Relaxed structures from a DFT study of gaseous CF3OCH3; name: methyl trifluoromethyl ether

They can include metastable forms and fragments. An ion may have rearranged or come apart. Learned potentials proposed many of the starting structures.

The neutral form of the molecule with SMILES COC(F)(F)F (2 C, 3 F, 3 H and 1 O atoms, singlet), relaxed in ωB97X-D3(BJ):
9
pbc="F F F"
C 1.213 0.008 -0.017
O 0.027 -0.799 -0.028
C -1.129 -0.123 0.012
F -1.275 0.718 -1.032
F -1.252 0.629 1.124
F -2.13 -0.996 -0.014
H 2.042 -0.696 -0.035
H 1.256 0.612 0.891
H 1.248 0.648 -0.901

The cation of the molecule with SMILES COC(F)(F)F (2 C, 3 F, 3 H and 1 O atoms, charge +1, doublet), relaxed in ωB97X-D3(BJ):
9
pbc="F F F"
C 1.202 0.047 -0.102
O 0.062 -0.67 -0.318
C -1.269 -0.059 0.102
F -1.37 1.055 -0.561
F -1.178 0.125 1.386
F -2.146 -0.937 -0.231
H 1.892 -0.641 0.449
H 1.065 1.024 0.358
H 1.742 0.058 -1.082

The anion of the molecule with SMILES COC(F)(F)F (2 C, 3 F, 3 H and 1 O atoms, charge -1, doublet), relaxed in ωB97X-D3(BJ):
9
pbc="F F F"
C 1.772 -0.121 -1.828
O -0.308 0.19 0.684
C -1.307 0.107 1.386
F -2.437 0.87 0.985
F -1.17 0.503 2.744
F -1.882 -1.186 1.529
H 1.669 -0.875 -2.599
H 2.617 0.556 -1.878
H 1.047 -0.044 -1.023

The neutral form of the molecule with SMILES CO[C](F)F (2 C, 2 F, 3 H and 1 O atoms, doublet), relaxed in ωB97X-D3(BJ):
8
pbc="F F F"
C -1.065 0.011 -0.04
O 0.183 0.667 -0.301
C 1.244 0.114 0.29
F 2.341 0.804 0.011
F 1.437 -1.187 -0.007
H -1.069 -0.989 -0.475
H -1.827 0.627 -0.513
H -1.245 -0.046 1.036

The cation of the molecule with SMILES CO[C](F)F (2 C, 2 F, 3 H and 1 O atoms, charge +1, singlet), relaxed in ωB97X-D3(BJ):
8
pbc="F F F"
C -1.113 -0.032 -0.024
O 0.205 0.667 -0.262
C 1.283 0.129 -0.009
F 2.362 0.739 -0.224
F 1.397 -1.038 0.468
H -1.146 -0.884 -0.699
H -1.84 0.732 -0.278
H -1.147 -0.312 1.027

The anion of the molecule with SMILES CO[C](F)F (2 C, 2 F, 3 H and 1 O atoms, charge -1, singlet), relaxed in ωB97X-D3(BJ):
8
pbc="F F F"
C -0.785 -0.123 0.094
O 0.98 0.745 -1.292
C 0.68 0.184 -0.235
F 1.172 0.887 0.984
F 1.366 -1.121 -0.026
H -1.187 -0.771 -0.689
H -1.343 0.816 0.101
H -0.883 -0.616 1.064

The neutral form of the molecule with SMILES [CH2]OC(F)(F)F (2 C, 3 F, 2 H and 1 O atoms, doublet), relaxed in ωB97X-D3(BJ):
8
pbc="F F F"
C 1.32 -0.07 -0.311
O 0.315 -0.497 0.525
C -0.94 -0.072 0.237
F -1.347 -0.481 -0.971
F -1.76 -0.568 1.153
F -1.034 1.266 0.255
H 1.152 0.824 -0.898
H 2.294 -0.402 0.01
